Relaxed structures: Cc Cu2GeS3(010) on Cc Cu2SiS3(010)

1 cell of Cu2GeS3(010) on 1 of Cu2SiS3(010), with [100] along [001]; the film is strained by −1.2% and −2.5% in the plane and +1.7% along its normal. The learned potential PET-MAD placed the film on the substrate, for up to three pairs of terminations. DFT then relaxed up to 6 Å on each side of the interface, with the rest of the substrate held and the rest of the film rigid, and the same atoms of each slab alone.

The interface (32 Cu, 8 Ge, 48 S and 8 Si atoms), relaxed in r2SCAN+rVV10:
96
Lattice="6.2664 0 0 -1.9758 5.9656 0 0 0 57.6" pbc="T T F"
S 0.128 2.326 7.028
S 2.093 5.192 7.16
Cu 5.871 0.334 7.906
Si 1.754 3.282 7.875
S 3.193 2.322 9.045
Cu -0.787 2.967 9.01
Cu 1.22 5.957 9.136
S -0.974 5.27 9.312
Si 0.097 0.13 11.001
S 0.008 2.228 11.038
Cu 2.164 2.993 10.951
S 2.293 5.309 11.107
S -0.844 5.3 12.796
Si 3.219 0.141 12.894
S 3.131 2.234 12.889
Cu -0.987 2.99 12.925
S 2.131 5.275 14.6
Cu 6.254 0.014 14.666
S -0.014 2.292 14.848
Cu 2.132 2.997 14.781
Cu 3.134 0.007 16.522
Si -0.903 3.124 16.553
S -0.99 5.216 16.558
S 3.277 2.317 16.651
S 0.144 2.317 18.329
Si 2.231 3.124 18.427
S 2.143 5.216 18.422
Cu 0.001 0.007 18.459
S 3.119 2.292 20.133
Cu 5.266 2.997 20.2
Cu 3.12 0.014 20.314
S -1.002 5.275 20.381
Si 0.085 0.141 22.086
S -0.002 2.234 22.092
Cu 2.146 2.99 22.055
S 2.289 5.3 22.185
S 3.154 2.241 23.924
S -0.839 5.307 23.879
Si 3.229 0.154 23.96
Cu -0.969 2.998 24.002
S 2.142 5.279 25.666
Cu 0 0.048 25.767
Cu 2.178 3.02 25.799
S 0.032 2.323 25.916
Cu 3.176 0.071 27.577
Si 5.233 2.944 27.616
S -0.924 5.164 27.627
S 3.227 2.348 27.677
S 0.048 2.299 29.428
S 2.119 5.327 29.517
Ge 4.222 5.931 29.527
Cu 2.19 3.079 29.551
Cu -0.957 3.075 31.321
S -0.957 5.322 31.339
Cu 3.154 0.08 31.436
S 3.177 2.327 31.429
Cu 0.049 0.104 33.239
Ge 2.095 2.961 33.23
S -0.014 2.364 33.251
S 2.211 5.272 33.295
S 3.195 2.286 35.146
Cu -0.943 3.088 35.186
S -0.996 5.349 35.171
Ge 1.109 5.946 35.211
Cu 2.165 3.063 37.019
S 2.177 5.312 37.023
Cu 0.021 0.082 37.089
S 0.031 2.333 37.086
Cu 3.179 0.105 38.918
S 3.127 2.366 38.937
Ge 5.233 2.964 38.901
S -0.928 5.273 38.964
S 0.061 2.286 40.825
S 2.137 5.349 40.85
Cu 2.19 3.088 40.865
Ge 4.243 5.946 40.889
Cu -0.968 3.063 42.697
S -0.957 5.312 42.702
Cu 3.154 0.082 42.767
S 3.164 2.333 42.764
Cu 0.045 0.105 44.597
S -0.006 2.366 44.615
Ge 2.1 2.964 44.579
S 2.206 5.273 44.642
S 3.178 2.293 46.516
Cu -0.954 3.105 46.521
S -0.996 5.37 46.539
Ge 1.12 5.945 46.561
S 2.196 5.313 48.362
S -0.008 2.33 48.45
Cu 2.174 3.021 48.467
Cu 0.104 0.03 48.557
Cu 2.752 0.372 49.729
Ge 4.936 3.344 49.857
S 3.096 2.426 50.496
S -1.016 5.344 50.588

The strained slab of Cc Cu2GeS3(010) alone (16 Cu, 8 Ge and 24 S atoms), relaxed in r2SCAN+rVV10:
48
Lattice="6.2664 0 0 -1.9758 5.9656 0 0 0 34.56" pbc="T T F"
S 0.003 2.373 6.568
S 2.107 5.418 6.685
Ge 5.898 0.403 7.394
Cu 1.78 3.364 7.428
Cu -0.889 2.96 8.577
Cu 3.161 0.051 8.693
S -0.98 5.282 8.724
S 3.18 2.333 8.821
Cu 0.051 0.107 10.634
S -0.013 2.381 10.634
Ge 2.103 2.962 10.626
S 2.193 5.281 10.665
S 3.199 2.292 12.538
Cu -0.939 3.094 12.578
S -0.992 5.354 12.563
Ge 1.114 5.951 12.602
Cu 2.17 3.068 14.41
S 2.181 5.318 14.415
Cu 0.025 0.087 14.48
S 0.036 2.338 14.477
Cu 3.183 0.111 16.31
S 3.132 2.371 16.328
Ge 5.237 2.969 16.292
S -0.923 5.278 16.355
S 0.066 2.292 18.216
S 2.142 5.354 18.241
Cu 2.195 3.094 18.256
Ge 4.247 5.951 18.281
Cu -0.964 3.068 20.089
S -0.952 5.318 20.094
Cu 3.159 0.087 20.159
S 3.169 2.338 20.156
Cu 0.05 0.111 21.988
S -0.002 2.371 22.007
Ge 2.104 2.969 21.971
S 2.21 5.278 22.034
S 3.183 2.299 23.908
Cu -0.949 3.111 23.913
S -0.991 5.376 23.931
Ge 1.124 5.95 23.952
S -0.003 2.336 25.842
S 2.2 5.319 25.753
Cu 0.108 0.035 25.949
Cu 2.178 3.026 25.859
Cu 2.756 0.377 27.12
Ge 4.94 3.349 27.248
S 3.1 2.432 27.887
S -1.011 5.35 27.98
